Relaxed structures: AuAsF6

In AuAsF6, every As atom was replaced by P or Bi. Each began in the structure of AuAsF6, and the atoms and the lattice relaxed within its symmetry.

AuAsF6 (Fm-3m), unstable to distortion according to a learned potential, relaxed in PBEsol (GPAW):
{"group": "Fm-3m", "cell": {"a": 8.397}, "sites": [["As", "4b", 0, 0, 0.5], ["Au", "4a", 0, 0, 0], ["F", "24e", 0, 0, 0.2878]]}

AuAsF6 (Fm-3m), unstable to distortion according to a learned potential, relaxed in vdW-DF3-opt1 (Quantum ESPRESSO):
{"group": "Fm-3m", "cell": {"a": 8.342}, "sites": [["As", "4b", 0, 0, 0.5], ["Au", "4a", 0, 0, 0], ["F", "24e", 0, 0, 0.2829]]}

AuAsF6 (Fm-3m), unstable to distortion according to a learned potential, relaxed in LDA (SIESTA):
{"group": "Fm-3m", "cell": {"a": 8.164}, "sites": [["As", "4b", 0, 0, 0.5], ["Au", "4a", 0, 0, 0], ["F", "24e", 0, 0, 0.2787]]}

AuPF6 (Fm-3m), unstable to distortion according to a learned potential, relaxed in vdW-DF3-opt1 (Quantum ESPRESSO):
{"group": "Fm-3m", "cell": {"a": 8.226}, "sites": [["Au", "4a", 0, 0, 0], ["F", "24e", 0, 0, 0.3011], ["P", "4b", 0, 0, 0.5]]}

AuPF6 (Fm-3m), unstable to distortion according to a learned potential, relaxed in LDA (SIESTA):
{"group": "Fm-3m", "cell": {"a": 8.013}, "sites": [["Au", "4a", 0, 0, 0], ["F", "24e", 0, 0, 0.297], ["P", "4b", 0, 0, 0.5]]}

AuBiF6 (Fm-3m), unstable to distortion according to a learned potential, relaxed in PBEsol (GPAW):
{"group": "Fm-3m", "cell": {"a": 8.662}, "sites": [["Au", "4a", 0, 0, 0], ["Bi", "4b", 0, 0, 0.5], ["F", "24e", 0, 0, 0.2491]]}

AuBiF6 (Fm-3m), unstable to distortion according to a learned potential, relaxed in vdW-DF3-opt1 (Quantum ESPRESSO):
{"group": "Fm-3m", "cell": {"a": 8.658}, "sites": [["Au", "4a", 0, 0, 0], ["Bi", "4b", 0, 0, 0.5], ["F", "24e", 0, 0, 0.2466]]}

AuBiF6 (Fm-3m), unstable to distortion according to a learned potential, relaxed in LDA (SIESTA):
{"group": "Fm-3m", "cell": {"a": 8.554}, "sites": [["Au", "4a", 0, 0, 0], ["Bi", "4b", 0, 0, 0.5], ["F", "24e", 0, 0, 0.2448]]}

AuPF6 (Fm-3m), held on the lattice of AuAsF6, relaxed in r2SCAN (VASP) (doubtful):
{"group": "Fm-3m", "cell": {"a": 8.416}, "sites": [["Au", "4a", 0, 0, 0], ["F", "24e", 0, 0, 0.307], ["P", "4b", 0, 0, 0.5]]}

AuPF6 (Fm-3m), held on the lattice of AuAsF6, relaxed in PBEsol (GPAW):
{"group": "Fm-3m", "cell": {"a": 8.396}, "sites": [["Au", "4a", 0, 0, 0], ["F", "24e", 0, 0, 0.3046], ["P", "4b", 0, 0, 0.5]]}

AuPF6 (Fm-3m), held on the lattice of AuAsF6, relaxed in vdW-DF3-opt1 (Quantum ESPRESSO):
{"group": "Fm-3m", "cell": {"a": 8.354}, "sites": [["Au", "4a", 0, 0, 0], ["F", "24e", 0, 0, 0.3037], ["P", "4b", 0, 0, 0.5]]}

AuPF6 (Fm-3m), held on the lattice of AuAsF6, relaxed in LDA (SIESTA):
{"group": "Fm-3m", "cell": {"a": 8.168}, "sites": [["Au", "4a", 0, 0, 0], ["F", "24e", 0, 0, 0.3001], ["P", "4b", 0, 0, 0.5]]}
